Relaxed crystal structures

La3Au8Ga3 (C2/m), relaxed in r2SCAN:
{"group": "C2/m", "cell": {"a": 16.547, "b": 4.643, "c": 9.136, "beta": 122.54}, "sites": [["La", "2a", 0, 0, 0], ["La", "4i", 0.296, 0, 0.278], ["Au", "4i", 0.1255, 0, 0.8374], ["Au", "4i", 0.1408, 0, 0.426], ["Au", "4i", 0.3515, 0, 0.9691], ["Au", "4i", 0.4916, 0, 0.6707], ["Ga", "2c", 0, 0, 0.5], ["Ga", "4i", 0.3314, 0, 0.6735]]}
